Relaxed surfaces of CaTiO3 (Pm-3m)

Miller indices refer to the conventional cell with roughly a = 3.9 Å. A slab's termination, or an adsorbate's site, needn't be the most stable one. Unless it was free, the lattice is the bulk crystal's, which may come from another functional.

A (110) slab (6 Ca, 18 O and 6 Ti atoms), relaxed in r2SCAN with the first 12 atoms held:
30
Lattice="3.8522 0 0 0 5.4478 0 0 0 31.3635" pbc="T T F"
O 1.926 1.362 12.958
O 1.926 4.086 12.958
O 0 0 14.32
Ti 1.926 0 14.32
Ca 0 2.724 14.32
O 1.926 1.362 15.682
O 1.926 4.086 15.682
Ca 0 0 17.044
O 0 2.724 17.044
Ti 1.926 2.724 17.044
O 1.926 1.362 18.406
O 1.926 4.086 18.406
O 1.926 1.754 7.964
O 0 5.213 8.637
Ti 1.926 0.247 8.843
Ca 0 2.871 8.887
O 1.926 3.772 9.993
O 1.926 1.01 10.487
Ti 1.926 2.783 11.542
O 0 2.661 11.576
Ca 0 0.172 11.749
Ca 0 2.896 19.615
Ti 1.926 0.059 19.821
O 0 5.385 19.787
O 1.926 3.734 20.876
O 1.926 1.048 21.371
Ca 0 0.148 22.476
Ti 1.926 2.971 22.52
O 0 2.489 22.727
O 1.926 4.478 23.399

A (110) slab (6 Ca, 18 O and 6 Ti atoms), relaxed in r2SCAN with the first 10 atoms held:
30
Lattice="3.8522 0 0 0 5.4478 0 0 0 30.0015" pbc="T T F"
O 0 0 12.958
Ti 1.926 0 12.958
Ca 0 2.724 12.958
O 1.926 1.362 14.32
O 1.926 4.086 14.32
Ca 0 0 15.682
O 0 2.724 15.682
Ti 1.926 2.724 15.682
O 1.926 1.362 17.044
O 1.926 4.086 17.044
O 0 0 6.956
Ti 1.926 0 7.382
Ca 0 2.724 7.752
O 1.926 1.43 8.512
O 1.926 4.018 8.512
O 0 2.724 10.074
Ti 1.926 2.724 10.155
Ca 0 0 10.536
O 1.926 1.31 11.403
O 1.926 4.138 11.403
O 0 0 18.268
Ti 1.926 0 18.557
Ca 0 2.724 18.688
O 1.926 1.419 19.715
O 1.926 4.029 19.715
O 0 2.724 21.056
Ti 1.926 2.724 21.378
Ca 0 0 22.173
O 1.926 1.305 22.498
O 1.926 4.143 22.498

A (211) slab (14 Ca, 42 O and 14 Ti atoms), relaxed in r2SCAN with the first 26 atoms held:
70
Lattice="5.4478 0 0 0 13.3444 0 0 0 26.0286" pbc="T T F"
Ti 0 1.112 11.442
Ca 0 4.448 11.442
O 2.724 4.448 11.442
Ti 0 7.784 11.442
Ca 0 11.12 11.442
O 2.724 11.12 11.442
O 1.362 0 12.228
O 4.086 0 12.228
O 1.362 6.672 12.228
O 4.086 6.672 12.228
O 0 2.224 13.014
Ca 2.724 2.224 13.014
Ti 2.724 5.56 13.014
O 0 8.896 13.014
Ca 2.724 8.896 13.014
Ti 2.724 12.232 13.014
O 1.362 4.448 13.801
O 4.086 4.448 13.801
O 1.362 11.12 13.801
O 4.086 11.12 13.801
Ca 0 0 14.587
O 2.724 0 14.587
Ti 0 3.336 14.587
Ca 0 6.672 14.587
O 2.724 6.672 14.587
Ti 0 10.008 14.587
O 0.041 6.554 7.187
O 5.407 13.226 7.187
Ca 0.144 1.82 8.343
Ca 5.304 8.492 8.343
Ti 0.15 5.372 8.424
Ti 5.298 12.044 8.424
O 2.462 1.89 8.472
O 2.986 8.562 8.472
O 4.472 3.926 8.853
O 1.82 4.786 8.9
O 0.975 10.598 8.853
O 3.628 11.458 8.9
Ti 2.781 3.194 9.627
Ti 2.667 9.866 9.627
O 5.274 6.521 9.862
O 0.174 13.193 9.862
Ca 2.732 6.666 10.103
Ca 2.715 13.338 10.103
O 1.089 2.401 10.577
O 4.359 9.073 10.577
O 3.873 2.022 10.71
O 1.575 8.694 10.71
O 1.575 2.426 15.318
O 3.873 9.098 15.318
O 4.359 2.047 15.452
O 1.089 8.719 15.452
Ca 2.732 4.454 15.925
Ca 2.715 11.127 15.925
O 5.274 4.599 16.167
O 0.174 11.271 16.167
Ti 2.667 1.254 16.402
Ti 2.781 7.926 16.402
O 1.82 6.335 17.129
O 3.628 13.007 17.129
O 0.975 0.522 17.176
O 4.472 7.195 17.176
O 2.986 2.558 17.556
Ti 0.15 5.749 17.605
O 2.462 9.23 17.556
Ti 5.298 12.421 17.605
Ca 5.304 2.628 17.686
Ca 0.144 9.301 17.686
O 0.041 4.566 18.841
O 5.407 11.239 18.841

A (100) slab (8 Ca, 24 O and 8 Ti atoms), relaxed in r2SCAN with the first 14 atoms held:
40
Lattice="3.8522 0 0 0 7.7044 0 0 0 30.4288" pbc="T T F"
Ca 0 0 13.288
O 1.926 1.926 13.288
Ca 0 3.852 13.288
O 1.926 5.778 13.288
O 1.926 0 15.214
O 0 1.926 15.214
Ti 1.926 1.926 15.214
O 1.926 3.852 15.214
O 0 5.778 15.214
Ti 1.926 5.778 15.214
Ca 0 0 17.14
O 1.926 1.926 17.14
Ca 0 3.852 17.14
O 1.926 5.778 17.14
O 0 1.453 7.451
Ti 1.926 1.918 7.726
O 1.926 3.608 7.99
O 1.926 1.353 9.424
Ca 0 4.256 9.356
O 1.926 6.043 9.451
Ca 0 0.012 9.647
O 1.926 3.785 11.141
O 0 1.844 11.331
O 0 5.678 11.344
Ti 1.926 5.824 11.294
Ti 1.926 1.934 11.397
O 1.926 7.68 11.587
O 1.926 3.828 18.842
Ti 1.926 5.786 19.032
O 0 1.826 19.085
Ti 1.926 1.971 19.135
O 0 5.696 19.098
O 1.926 7.637 19.288
Ca 0 3.864 20.781
O 1.926 2.191 20.978
O 1.926 5.205 21.005
Ca 0 0.404 21.073
O 1.926 7.46 22.439
Ti 1.926 5.77 22.703
O 0 5.305 22.978
